Relaxed surfaces of DyMn2Si2 (I4/mmm)

Miller indices refer to the conventional cell with roughly a = 3.9 Å, c = 10.5 Å. A slab's termination, or an adsorbate's site, needn't be the most stable one. Unless it was free, the lattice is the bulk crystal's, which may come from another functional.

A (103) slab with H added as an adsorbate (12 Dy, 1 H, 24 Mn and 24 Si atoms, net moment 0.6 μB), relaxed in r2SCAN with the first 32 atoms held:
61
Lattice="7.7514 0 0 0 15.6421 0 0 0 21.8215" pbc="T T F"
Mn 1.938 7.407 6.506
Mn 5.814 7.407 6.506
Mn 0 15.228 6.506
Mn 3.876 15.228 6.506
Si 1.938 5.018 6.667
Si 5.814 5.018 6.667
Si 0 12.839 6.667
Si 3.876 12.839 6.667
Dy 0 2.942 7.123
Dy 3.876 2.942 7.123
Dy 1.938 10.763 7.123
Dy 5.814 10.763 7.123
Si 1.938 0.671 7.389
Si 5.814 0.671 7.389
Si 0 8.493 7.389
Si 3.876 8.493 7.389
Mn 0 6.017 7.7
Mn 3.876 6.017 7.7
Mn 1.938 13.838 7.7
Mn 5.814 13.838 7.7
Mn 1.938 4.633 9.045
Mn 5.814 4.633 9.045
Mn 0 12.454 9.045
Mn 3.876 12.454 9.045
Si 1.938 2.265 9.262
Si 5.814 2.265 9.262
Si 0 10.086 9.262
Si 3.876 10.086 9.262
Dy 0 0 9.661
Dy 3.876 0 9.661
Dy 1.938 7.821 9.661
Dy 5.814 7.821 9.661
Si 0 5.545 10.061
Si 3.876 5.556 10.051
Si 1.939 13.372 10.061
Si 5.813 13.372 10.061
Mn 0 3.188 10.254
Mn 3.876 3.191 10.279
Mn 1.939 11.005 10.274
Mn 5.813 11.005 10.274
Mn 1.946 1.788 11.611
Mn 5.806 1.788 11.611
Mn 0 9.62 11.619
Mn 3.876 9.612 11.62
Si 0 7.146 11.923
Si 3.876 7.124 11.938
Si 1.943 14.963 11.93
Si 5.809 14.963 11.93
Dy 1.919 4.87 12.193
Dy 5.832 4.87 12.192
Dy 0 12.69 12.197
Dy 3.876 12.687 12.194
Si 0 2.719 12.553
Si 3.876 2.793 12.639
Si 1.938 10.615 12.651
Si 5.813 10.615 12.651
Mn 0 0.365 12.845
Mn 3.876 0.401 12.84
Mn 1.937 8.225 12.813
Mn 5.815 8.225 12.813
H 7.751 4.097 13.427

A (103) slab with NH2 added as an adsorbate (12 Dy, 2 H, 24 Mn, 1 N and 24 Si atoms, net moment 0.4 μB), relaxed in r2SCAN with the first 32 atoms held:
63
Lattice="7.7514 0 0 0 15.6421 0 0 0 21.8215" pbc="T T F"
Mn 1.938 7.407 6.506
Mn 5.814 7.407 6.506
Mn 0 15.228 6.506
Mn 3.876 15.228 6.506
Si 1.938 5.018 6.667
Si 5.814 5.018 6.667
Si 0 12.839 6.667
Si 3.876 12.839 6.667
Dy 0 2.942 7.123
Dy 3.876 2.942 7.123
Dy 1.938 10.763 7.123
Dy 5.814 10.763 7.123
Si 1.938 0.671 7.389
Si 5.814 0.671 7.389
Si 0 8.493 7.389
Si 3.876 8.493 7.389
Mn 0 6.017 7.7
Mn 3.876 6.017 7.7
Mn 1.938 13.838 7.7
Mn 5.814 13.838 7.7
Mn 1.938 4.633 9.045
Mn 5.814 4.633 9.045
Mn 0 12.454 9.045
Mn 3.876 12.454 9.045
Si 1.938 2.265 9.262
Si 5.814 2.265 9.262
Si 0 10.086 9.262
Si 3.876 10.086 9.262
Dy 0 0 9.661
Dy 3.876 0 9.661
Dy 1.938 7.821 9.661
Dy 5.814 7.821 9.661
Si 5.823 13.383 10.035
Si 3.878 5.549 10.059
Si 7.749 5.545 10.056
Si 1.934 13.367 10.058
Mn -0.001 3.179 10.274
Mn 3.877 3.181 10.275
Mn 1.927 11.013 10.325
Mn 5.814 11.02 10.286
Mn 1.941 1.798 11.618
Mn 5.818 1.791 11.619
Mn 3.868 9.606 11.639
Mn 7.737 9.574 11.598
Si 3.885 7.129 11.931
Si 7.732 7.121 11.922
Si 1.95 14.963 11.923
Si 5.821 14.954 11.927
Dy 3.92 12.693 12.096
Dy 1.938 4.863 12.192
Dy 5.813 4.856 12.193
Dy 0.017 12.7 12.223
Si 1.899 10.493 12.641
Si 0.003 2.791 12.654
Si 3.878 2.787 12.654
Si 5.822 10.591 12.655
Mn 0.009 0.402 12.8
Mn 3.884 0.399 12.812
Mn 1.926 8.143 12.81
Mn 5.813 8.205 12.852
N 1.451 11.714 13.973
H 2.168 12.247 14.46
H 0.924 11.231 14.697

A (103) slab with NH2 added as an adsorbate (12 Dy, 2 H, 24 Mn, 1 N and 24 Si atoms, net moment 0.3 μB), relaxed in r2SCAN with the first 32 atoms held:
63
Lattice="7.7514 0 0 0 15.6421 0 0 0 21.8215" pbc="T T F"
Mn 1.938 7.407 6.506
Mn 5.814 7.407 6.506
Mn 0 15.228 6.506
Mn 3.876 15.228 6.506
Si 1.938 5.018 6.667
Si 5.814 5.018 6.667
Si 0 12.839 6.667
Si 3.876 12.839 6.667
Dy 0 2.942 7.123
Dy 3.876 2.942 7.123
Dy 1.938 10.763 7.123
Dy 5.814 10.763 7.123
Si 1.938 0.671 7.389
Si 5.814 0.671 7.389
Si 0 8.493 7.389
Si 3.876 8.493 7.389
Mn 0 6.017 7.7
Mn 3.876 6.017 7.7
Mn 1.938 13.838 7.7
Mn 5.814 13.838 7.7
Mn 1.938 4.633 9.045
Mn 5.814 4.633 9.045
Mn 0 12.454 9.045
Mn 3.876 12.454 9.045
Si 1.938 2.265 9.262
Si 5.814 2.265 9.262
Si 0 10.086 9.262
Si 3.876 10.086 9.262
Dy 0 0 9.661
Dy 3.876 0 9.661
Dy 1.938 7.821 9.661
Dy 5.814 7.821 9.661
Si 0 5.56 10.064
Si 3.876 5.55 10.062
Si 1.924 13.37 10.059
Si 5.827 13.37 10.059
Mn 0 3.197 10.283
Mn 3.876 3.18 10.275
Mn 1.932 11.009 10.277
Mn 5.819 11.009 10.277
Mn 1.959 1.777 11.609
Mn 5.793 1.777 11.609
Mn 0 9.628 11.621
Mn 3.876 9.626 11.624
Si 1.966 15.001 11.843
Si 5.785 15.001 11.843
Si 0 7.138 11.943
Si 3.876 7.135 11.937
Dy 1.935 4.849 12.192
Dy 5.817 4.849 12.192
Dy 3.876 12.701 12.186
Dy 0 12.807 12.435
Si 0 2.67 12.624
Si 1.928 10.632 12.648
Si 5.823 10.632 12.649
Si 3.876 2.801 12.663
Mn 3.876 0.412 12.811
Mn 1.939 8.238 12.812
Mn 5.812 8.238 12.812
Mn 0 0.246 13.05
N 0.001 14.282 14.319
H 0.817 14.243 14.923
H 6.939 14.243 14.926

A (103) slab with NH2 added as an adsorbate (12 Dy, 2 H, 24 Mn, 1 N and 24 Si atoms, net moment 0.5 μB), relaxed in r2SCAN with the first 32 atoms held:
63
Lattice="7.7514 0 0 0 15.6421 0 0 0 21.8215" pbc="T T F"
Mn 1.938 7.407 6.506
Mn 5.814 7.407 6.506
Mn 0 15.228 6.506
Mn 3.876 15.228 6.506
Si 1.938 5.018 6.667
Si 5.814 5.018 6.667
Si 0 12.839 6.667
Si 3.876 12.839 6.667
Dy 0 2.942 7.123
Dy 3.876 2.942 7.123
Dy 1.938 10.763 7.123
Dy 5.814 10.763 7.123
Si 1.938 0.671 7.389
Si 5.814 0.671 7.389
Si 0 8.493 7.389
Si 3.876 8.493 7.389
Mn 0 6.017 7.7
Mn 3.876 6.017 7.7
Mn 1.938 13.838 7.7
Mn 5.814 13.838 7.7
Mn 1.938 4.633 9.045
Mn 5.814 4.633 9.045
Mn 0 12.454 9.045
Mn 3.876 12.454 9.045
Si 1.938 2.265 9.262
Si 5.814 2.265 9.262
Si 0 10.086 9.262
Si 3.876 10.086 9.262
Dy 0 0 9.661
Dy 3.876 0 9.661
Dy 1.938 7.821 9.661
Dy 5.814 7.821 9.661
Si 3.876 5.554 10.039
Si 0 5.542 10.07
Si 1.938 13.371 10.06
Si 5.813 13.371 10.06
Mn 0 3.192 10.291
Mn 3.876 3.191 10.278
Mn 1.939 11.003 10.274
Mn 5.813 11.003 10.274
Mn 1.947 1.779 11.606
Mn 5.804 1.779 11.606
Mn 0 9.621 11.62
Mn 3.876 9.611 11.62
Si 3.876 7.127 11.931
Si 0 7.151 11.921
Si 1.94 14.957 11.932
Si 5.811 14.957 11.932
Dy 1.962 4.859 12.182
Dy 5.789 4.859 12.182
Dy 0 12.69 12.197
Dy 3.876 12.685 12.194
Si 0 2.734 12.582
Si 3.876 2.775 12.653
Si 1.939 10.613 12.653
Si 5.813 10.613 12.653
Mn 0 0.384 12.825
Mn 3.876 0.388 12.845
Mn 1.94 8.223 12.811
Mn 5.811 8.223 12.811
H 0 5.168 13.721
N 0 4.139 13.799
H 0 3.887 14.779

A (103) slab (12 Dy, 24 Mn and 24 Si atoms), relaxed in r2SCAN with the first 32 atoms held:
60
Lattice="7.7514 0 0 0 15.6421 0 0 0 21.8215" pbc="T T F"
Mn 1.938 7.407 6.506
Mn 5.814 7.407 6.506
Mn 0 15.228 6.506
Mn 3.876 15.228 6.506
Si 1.938 5.018 6.667
Si 5.814 5.018 6.667
Si 0 12.839 6.667
Si 3.876 12.839 6.667
Dy 0 2.942 7.123
Dy 3.876 2.942 7.123
Dy 1.938 10.763 7.123
Dy 5.814 10.763 7.123
Si 1.938 0.671 7.389
Si 5.814 0.671 7.389
Si 0 8.493 7.389
Si 3.876 8.493 7.389
Mn 0 6.017 7.7
Mn 3.876 6.017 7.7
Mn 1.938 13.838 7.7
Mn 5.814 13.838 7.7
Mn 1.938 4.633 9.045
Mn 5.814 4.633 9.045
Mn 0 12.454 9.045
Mn 3.876 12.454 9.045
Si 1.938 2.265 9.262
Si 5.814 2.265 9.262
Si 0 10.086 9.262
Si 3.876 10.086 9.262
Dy 0 0 9.661
Dy 3.876 0 9.661
Dy 1.938 7.821 9.661
Dy 5.814 7.821 9.661
Si 0 5.555 10.06
Si 3.876 5.554 10.061
Si 1.938 13.376 10.059
Si 5.814 13.376 10.059
Mn 0 3.187 10.275
Mn 3.876 3.187 10.273
Mn 1.938 11.008 10.274
Mn 5.814 11.008 10.274
Mn 1.938 1.802 11.621
Mn 5.813 1.802 11.621
Mn 0 9.624 11.62
Mn 3.876 9.625 11.62
Si 0 7.147 11.933
Si 3.876 7.147 11.931
Si 1.938 14.969 11.932
Si 5.813 14.968 11.932
Dy 1.937 4.877 12.2
Dy 5.815 4.877 12.2
Dy 0 12.701 12.197
Dy 3.876 12.7 12.198
Si 0 2.801 12.654
Si 3.876 2.803 12.652
Si 1.938 10.624 12.651
Si 5.813 10.624 12.651
Mn 0 0.413 12.814
Mn 3.876 0.414 12.814
Mn 1.938 8.234 12.813
Mn 5.813 8.234 12.813
